Relaxed surfaces of BiLaTe (P4/nmm)

Miller indices refer to the conventional cell with roughly a = 4.5 Å, c = 9.7 Å. A slab's termination, or an adsorbate's site, needn't be the most stable one. Unless it was free, the lattice is the bulk crystal's, which may come from another functional.

A (001) slab (4 Bi, 4 La and 4 Te atoms), relaxed in r2SCAN:
12
Lattice="4.5099 0 0 0 4.5099 0 0 0 32.6229" pbc="T T F"
Te 3.382 3.382 7.73
La 1.127 1.127 8.661
Bi 3.382 1.127 11.431
Bi 1.127 3.382 11.431
La 3.382 3.382 14.226
Te 1.127 1.127 15.053
Te 3.382 3.382 17.57
La 1.127 1.127 18.397
Bi 3.382 1.127 21.192
Bi 1.127 3.382 21.192
La 3.382 3.382 23.962
Te 1.127 1.127 24.893

A (111) slab (10 Bi, 10 La and 10 Te atoms), relaxed in r2SCAN:
30
Lattice="6.3779 0 0 3.189 10.2572 0 0 0 29.0597" pbc="T T F"
Te 3.189 2.872 7.925
La 6.378 2.215 8.179
Bi 4.706 9.2 8.482
Bi 8.05 9.2 8.482
Te 6.378 5.317 8.853
La 3.189 6.021 9.174
La 3.189 1.126 10.829
Te 6.378 1.946 11.236
Bi 4.81 8.288 11.428
Bi 7.946 8.288 11.428
Te 3.189 4.319 11.87
La 6.378 5.139 12.137
La 6.378 0.153 13.915
Te 3.189 0.955 14.127
Bi 4.713 7.283 14.53
Bi 8.043 7.283 14.53
Te 6.378 3.354 14.933
La 3.189 4.156 15.145
La 6.378 9.427 16.923
Te 3.189 10.246 17.19
Bi 4.81 6.278 17.631
Bi 7.946 6.278 17.631
Te 3.189 2.363 17.824
La 6.378 3.182 18.231
La 3.189 8.545 19.885
Te 6.378 9.248 20.206
Bi 1.672 5.366 20.578
Bi 4.706 5.366 20.578
La 3.189 2.094 20.88
Te 6.378 1.436 21.135
